Relaxed structures: Hf2Ti2Al3

One point defect at a time was put into Hf2Ti2Al3: Hf-on-Ti antisite; Hf vacancy; Al-on-Hf antisite. The perfect cell has 28 atoms. Its lattice was held, and the atoms relaxed.

A neutral Hf-on-Ti antisite in Hf2Ti2Al3 (Cmmm), 28-atom cell, relaxed in r2SCAN:
{"group": "Fmm2", "cell": {"a": 10.497, "b": 18.181, "c": 10.308}, "sites": [["Al", "8c", 0, 0.2499, 0.25], ["Al", "8d", 0.2489, 0, 0.2494], ["Al", "16e", 0.125, 0.1254, 0.2502], ["Al", "16e", 0.1258, 0.1259, 0.7492], ["Hf", "4a", 0, 0, 0.881], ["Hf", "8c", 0, 0.1669, 0.4998], ["Hf", "8c", 0, 0.167, 0.0003], ["Hf", "16e", 0.2499, 0.0838, 0.5002], ["Ti", "4a", 0, 0, 0.1256], ["Ti", "4a", 0, 0, 0.3844], ["Ti", "4a", 0, 0, 0.6111], ["Ti", "8b", 0.25, 0.25, 0.1166], ["Ti", "8b", 0.25, 0.25, 0.3836]]}

A neutral Hf-on-Ti antisite in Hf2Ti2Al3 (Cmmm), 28-atom cell, relaxed in PBEsol:
{"group": "Fmm2", "cell": {"a": 10.451, "b": 18.102, "c": 10.209}, "sites": [["Al", "8c", 0, 0.2499, 0.25], ["Al", "8d", 0.2488, 0, 0.2493], ["Al", "16e", 0.125, 0.1254, 0.2502], ["Al", "16e", 0.1258, 0.126, 0.7492], ["Hf", "4a", 0, 0, 0.8809], ["Hf", "8c", 0, 0.1669, 0.4999], ["Hf", "8c", 0, 0.167, 0.0003], ["Hf", "16e", 0.25, 0.0838, 0.5002], ["Ti", "4a", 0, 0, 0.1266], ["Ti", "4a", 0, 0, 0.385], ["Ti", "4a", 0, 0, 0.6101], ["Ti", "8b", 0.25, 0.25, 0.1161], ["Ti", "8b", 0.25, 0.25, 0.384]]}

A neutral Hf vacancy in Hf2Ti2Al3 (Cmmm), 28-atom cell, relaxed in r2SCAN:
{"group": "Fmm2", "cell": {"a": 10.308, "b": 10.497, "c": 18.181}, "sites": [["Al", "8b", 0.25, 0.25, 0.4995], ["Al", "8d", 0.2491, 0, 0.2505], ["Al", "16e", 0.2453, 0.1257, 0.3747], ["Al", "16e", 0.2483, 0.1247, 0.6255], ["Hf", "4a", 0, 0, 0.1661], ["Hf", "4a", 0, 0, 0.3332], ["Hf", "4a", 0, 0, 0.6724], ["Hf", "8c", 0, 0.2376, 0.9135], ["Hf", "8c", 0, 0.2493, 0.5832], ["Ti", "8d", 0.1152, 0, 0.5003], ["Ti", "8d", 0.1192, 0, 0.0047], ["Ti", "16e", 0.1182, 0.2434, 0.2477]]}

A neutral Hf vacancy in Hf2Ti2Al3 (Cmmm), 28-atom cell, relaxed in PBEsol:
{"group": "Fmm2", "cell": {"a": 10.209, "b": 10.451, "c": 18.102}, "sites": [["Al", "8b", 0.25, 0.25, 0.4995], ["Al", "8d", 0.2496, 0, 0.7505], ["Al", "16e", 0.2465, 0.1256, 0.3747], ["Al", "16e", 0.2484, 0.1248, 0.6255], ["Hf", "4a", 0, 0, 0.1661], ["Hf", "4a", 0, 0, 0.3333], ["Hf", "4a", 0, 0, 0.6712], ["Hf", "8c", 0, 0.2392, 0.914], ["Hf", "8c", 0, 0.2493, 0.5832], ["Ti", "8d", 0.1152, 0, 0.5001], ["Ti", "8d", 0.1182, 0, 0.0045], ["Ti", "16e", 0.118, 0.2435, 0.2479]]}

A neutral Al-on-Hf antisite in Hf2Ti2Al3 (Cmmm), 28-atom cell, relaxed in r2SCAN:
{"group": "Fmm2", "cell": {"a": 10.308, "b": 10.497, "c": 18.181}, "sites": [["Al", "4a", 0, 0, 0.8326], ["Al", "8b", 0.25, 0.25, 0.4998], ["Al", "8d", 0.247, 0, 0.2497], ["Al", "16e", 0.2463, 0.1259, 0.375], ["Al", "16e", 0.2497, 0.125, 0.6252], ["Hf", "4a", 0, 0, 0.1656], ["Hf", "4a", 0, 0, 0.3336], ["Hf", "4a", 0, 0, 0.6676], ["Hf", "8c", 0, 0.2462, 0.9164], ["Hf", "8c", 0, 0.2488, 0.5836], ["Ti", "8d", 0.1154, 0, 0.4998], ["Ti", "8d", 0.1177, 0, 0.9991], ["Ti", "16e", 0.117, 0.2489, 0.7507]]}

A neutral Al-on-Hf antisite in Hf2Ti2Al3 (Cmmm), 28-atom cell, relaxed in PBEsol:
{"group": "Fmm2", "cell": {"a": 10.209, "b": 10.451, "c": 18.102}, "sites": [["Al", "4a", 0, 0, 0.8326], ["Al", "8b", 0.25, 0.25, 0.4999], ["Al", "8d", 0.2471, 0, 0.2497], ["Al", "16e", 0.2465, 0.1259, 0.375], ["Al", "16e", 0.2498, 0.125, 0.6252], ["Hf", "4a", 0, 0, 0.1655], ["Hf", "4a", 0, 0, 0.3337], ["Hf", "4a", 0, 0, 0.6672], ["Hf", "8c", 0, 0.2465, 0.9166], ["Hf", "8c", 0, 0.2486, 0.5836], ["Ti", "8d", 0.1149, 0, 0.4998], ["Ti", "8d", 0.1171, 0, 0.999], ["Ti", "16e", 0.1166, 0.2487, 0.7507]]}
